Relaxed crystal structures

LiSb3O4Cl2 (Amm2), relaxed in r2SCANh:
{"group": "Amm2", "cell": {"a": 5.276, "b": 5.288, "c": 11.749}, "sites": [["Li", "2a", 0, 0, 0], ["Sb", "2a", 0, 0, 0.3395], ["Sb", "2b", 0.5, 0, 0.5258], ["Sb", "2b", 0.5, 0, 0.8415], ["O", "8f", 0.2561, 0.2428, 0.4308], ["Cl", "2a", 0, 0, 0.6877], ["Cl", "2b", 0.5, 0, 0.1753]]}
